RaPdCl6 (R-3m)

The starting structure is a guess, made by putting other elements into another crystal's structure, with its cell estimated from like compounds, by learned potentials and a fit to DFT's volumes.

Method
The geometry is from r2SCAN (our DFT code, 540 eV cutoff) under symmetry constraints. Single-point runs followed with the hybrid HSE06 (our DFT code) and the hybrid B3LYP+SOC (our DFT code). Values from PBEsol (our DFT code) follow a separate relaxation.

Computing times, on virtual CPUs of a shared AMD EPYC server
Method | k-points | One run
r2SCAN (our DFT code) | 7×7×7 | 70 s on 1 CPU
r2SCAN (VASP) | 7×7×7 | not given
PBEsol (our DFT code) | 7×7×7 | 57 s on 1 CPU
LAK (VASP) | 7×7×7 | not given
HLE17 (VASP) | 7×7×7 | not given
HSE06 (our DFT code) | 4×4×4 | 52 s on 2 CPUs
B3LYP+SOC (our DFT code) | 4×4×4 | 7.3 min on 8 CPUs
One run is the wall time to compute the 8-atom cell from scratch, at fixed geometry with those k-points, plus any analysis of its bands, orbitals and charges, which differs between methods.

B3LYP is a global hybrid with parameters that were fitted to molecules.

Structure
The crystal is trigonal (R-3m). Its primitive cell in POSCAR format:
RaPdCl6
1.0
4.7496 2.7422 2.7254
-4.7496 2.7422 2.7254
0 -5.4844 2.7254
Cl Pd Ra
6 1 1
Direct
0.783 0.4393 0.783
0.217 0.5607 0.217
0.783 0.783 0.4393
0.217 0.217 0.5607
0.4393 0.783 0.783
0.5607 0.217 0.217
0.5 0.5 0.5
0 0 0

Properties
Property | Method and value
Band gap (eV) | r2SCAN gives 0.94, HSE06 gives 1.86, PBEsol gives 0.66, B3LYP+SOC gives 2.20
Formation energy (eV/atom) | r2SCAN gives −1.425, PBEsol gives −1.254
Volume per atom (Å³) | r2SCAN gives 26.62, PBEsol gives 25.43
Bulk modulus (GPa) | PBEsol gives 24
Harmonic-mean hole mass (m_e) | r2SCAN gives 1.60, PBEsol gives 1.51
Shear modulus (GPa) | PBEsol gives 10

In r2SCAN the gap is direct; the valence edge is mainly Cl p; the conduction edge is mainly Cl p and Pd d. HLE17 in the program VASP disagrees on the harmonic-mean hole mass, giving 2.03 m_e.

Stability
At 0 K, PBEsol finds it unstable, with imaginary vibration at the zone centre (down to 44i cm⁻¹).